Relaxed structures: Fm-3m Cu(100) on Pcca BiGaO3(001)

9 cells of Cu(100) on 2 of BiGaO3(001), with [01-1] along [1-10]; the film is strained by +1.1% and −3.9% in the plane and +2.1% along its normal. The learned potential PET-MAD placed the film on the substrate, for up to three pairs of terminations. DFT then relaxed up to 6 Å on each side of the interface, with the rest of the substrate held and the rest of the film rigid, and the same atoms of each slab alone.

The interface (Bi16Cu63Ga16O48), relaxed in r2SCAN+rVV10:
143
Lattice="5.1431 5.4134 0 -5.1431 5.4134 0 0 0 44.8" pbc="T T F"
O -1.746 3.028 6.544
O -1.746 8.441 6.544
Bi -0.274 4.145 7.554
Bi -0.274 9.559 7.554
Ga -2.434 7.453 7.885
Ga 2.709 7.453 7.885
O 0.915 2.176 8.201
O 0.915 7.589 8.201
O -1.512 5.956 8.473
O 3.631 5.956 8.473
O -1.524 3.261 9.17
O -1.524 8.675 9.17
O -4.262 4.848 9.665
O 0.881 4.848 9.665
Bi -0.081 1.34 9.972
Bi -0.081 6.753 9.972
Ga -2.691 4.161 10.314
Ga 2.452 4.161 10.314
O 1.88 2.678 11.328
O 1.88 8.091 11.328
O -1.83 5.403 11.388
O 3.313 5.403 11.388
Ga -2.572 6.767 12.441
Ga 2.572 6.767 12.441
Bi 0 4.06 12.706
Bi 0 9.473 12.706
O -1.187 2.194 13.327
O -3.956 5.926 13.327
O 1.187 5.926 13.327
O -1.187 7.608 13.327
O 1.187 3.219 14.334
O -1.187 4.901 14.334
O 3.956 4.901 14.334
O 1.187 8.632 14.334
Bi 0 1.353 14.956
Bi 0 6.767 14.956
Ga -2.572 4.06 15.221
Ga 2.572 4.06 15.221
O -1.854 2.707 16.3
O -3.289 5.413 16.3
O 1.854 5.413 16.3
O -1.854 8.12 16.3
Ga -2.572 6.767 17.38
Ga 2.572 6.767 17.38
Bi 0 4.06 17.645
Bi 0 9.473 17.645
O 1.187 2.194 18.266
O -1.187 5.926 18.266
O 3.956 5.926 18.266
O 1.187 7.608 18.266
O -1.187 3.219 19.273
O -3.956 4.901 19.273
O 1.187 4.901 19.273
O -1.187 8.632 19.273
Bi 0 1.353 19.895
Bi 0 6.767 19.895
Ga -2.572 4.06 20.16
Ga 2.572 4.06 20.16
O 1.849 2.656 21.152
O 1.832 8.101 21.222
O -1.868 5.366 21.276
O 3.233 5.386 21.29
Ga -2.514 6.836 22.294
Ga 2.648 6.837 22.303
Bi -0.018 4.057 22.568
Bi 0.177 9.54 22.632
O -0.987 2.207 22.978
O -0.947 7.516 23.007
O -3.817 5.945 23.225
O 1.557 5.928 23.539
O 1.505 3.141 23.962
O 1.427 8.65 24.182
O -0.978 4.828 24.323
O 4.182 4.844 24.358
Ga 2.407 4.592 24.639
Bi 0.293 1.429 24.898
Bi 0.019 6.898 24.863
Ga -2.454 4.138 25.302
O -3.143 5.821 25.89
O 1.655 5.001 26.266
Cu -2.197 6.763 27.429
Cu -2.182 3.102 27.49
Cu 1.312 3.237 27.509
Cu -3.995 4.891 27.509
Cu -0.516 4.889 27.537
Cu 3.198 4.955 27.549
Cu 1.321 6.682 27.546
Cu -0.41 1.447 27.639
Cu -0.422 8.438 27.56
Cu -0.423 3.176 29.347
Cu -2.203 4.931 29.308
Cu -0.463 6.675 29.289
Cu -3.834 6.784 29.321
Cu -2.136 8.536 29.308
Cu 1.281 8.5 29.309
Cu -0.393 10.349 29.35
Cu 1.301 4.939 29.375
Cu 3.01 6.734 29.363
Cu -2.148 3.124 31.13
Cu -3.858 4.928 31.131
Cu -0.446 4.935 31.146
Cu 3.023 4.925 31.14
Cu -2.141 6.737 31.142
Cu 1.272 6.74 31.143
Cu -0.429 8.524 31.139
Cu -0.413 1.332 31.154
Cu 1.302 3.135 31.155
Cu -0.426 3.127 32.965
Cu -2.14 4.931 32.965
Cu 1.288 4.931 32.965
Cu -3.855 6.736 32.965
Cu -0.426 6.736 32.965
Cu 3.003 6.736 32.965
Cu -2.14 8.54 32.965
Cu 1.288 8.54 32.965
Cu -0.426 10.344 32.965
Cu -0.427 1.323 34.759
Cu -2.141 3.128 34.759
Cu 1.287 3.128 34.759
Cu -3.856 4.932 34.759
Cu -0.427 4.932 34.759
Cu 3.002 4.932 34.759
Cu -2.141 6.737 34.759
Cu 1.287 6.737 34.759
Cu -0.427 8.541 34.759
Cu -0.428 3.124 36.57
Cu -2.143 4.929 36.57
Cu 1.286 4.929 36.57
Cu -3.857 6.733 36.57
Cu -0.428 6.733 36.57
Cu 3 6.733 36.57
Cu -2.143 8.538 36.57
Cu 1.286 8.538 36.57
Cu -0.428 10.342 36.57
Cu -0.429 1.319 38.328
Cu -2.143 3.124 38.328
Cu 1.286 3.124 38.328
Cu -3.857 4.928 38.328
Cu -0.429 4.928 38.328
Cu 3 4.928 38.328
Cu -2.143 6.733 38.328
Cu 1.286 6.733 38.328
Cu -0.429 8.537 38.328

The strained slab of Fm-3m Cu(100) alone (Cu63), relaxed in r2SCAN+rVV10:
63
Lattice="5.1431 5.4134 0 -5.1431 5.4134 0 0 0 24" pbc="T T F"
Cu -0.391 1.299 6.581
Cu -2.105 3.103 6.581
Cu 1.324 3.103 6.581
Cu -3.819 4.908 6.581
Cu -0.391 4.908 6.581
Cu 3.038 4.908 6.581
Cu -2.105 6.712 6.581
Cu 1.324 6.712 6.581
Cu -0.391 8.517 6.581
Cu -0.39 3.104 8.35
Cu -2.105 4.908 8.35
Cu 1.324 4.908 8.35
Cu -3.819 6.712 8.35
Cu -0.39 6.712 8.35
Cu 3.038 6.712 8.35
Cu -2.105 8.517 8.35
Cu 1.324 8.517 8.35
Cu -0.39 10.321 8.35
Cu -0.39 1.299 10.169
Cu -2.105 3.104 10.169
Cu 1.324 3.104 10.169
Cu -3.819 4.908 10.169
Cu -0.39 4.908 10.169
Cu 3.038 4.908 10.169
Cu -2.105 6.713 10.169
Cu 1.324 6.713 10.169
Cu -0.39 8.517 10.169
Cu -0.39 3.104 11.998
Cu -2.104 4.908 11.998
Cu 1.324 4.908 11.998
Cu -3.819 6.713 11.998
Cu -0.39 6.713 11.998
Cu 3.039 6.713 11.998
Cu -2.104 8.517 11.998
Cu 1.324 8.517 11.998
Cu -0.39 10.322 11.998
Cu -0.391 1.301 13.793
Cu -2.105 3.105 13.793
Cu 1.323 3.105 13.793
Cu -3.82 4.91 13.793
Cu -0.391 4.91 13.793
Cu 3.038 4.91 13.793
Cu -2.105 6.714 13.793
Cu 1.323 6.714 13.793
Cu -0.391 8.518 13.793
Cu -0.392 3.102 15.604
Cu -2.107 4.906 15.604
Cu 1.322 4.906 15.604
Cu -3.821 6.71 15.604
Cu -0.392 6.71 15.604
Cu 3.036 6.71 15.604
Cu -2.107 8.515 15.604
Cu 1.322 8.515 15.604
Cu -0.392 10.319 15.604
Cu -0.393 1.296 17.362
Cu -2.107 3.101 17.362
Cu 1.322 3.101 17.362
Cu -3.821 4.905 17.362
Cu -0.393 4.905 17.362
Cu 3.036 4.905 17.362
Cu -2.107 6.71 17.362
Cu 1.322 6.71 17.362
Cu -0.393 8.514 17.362
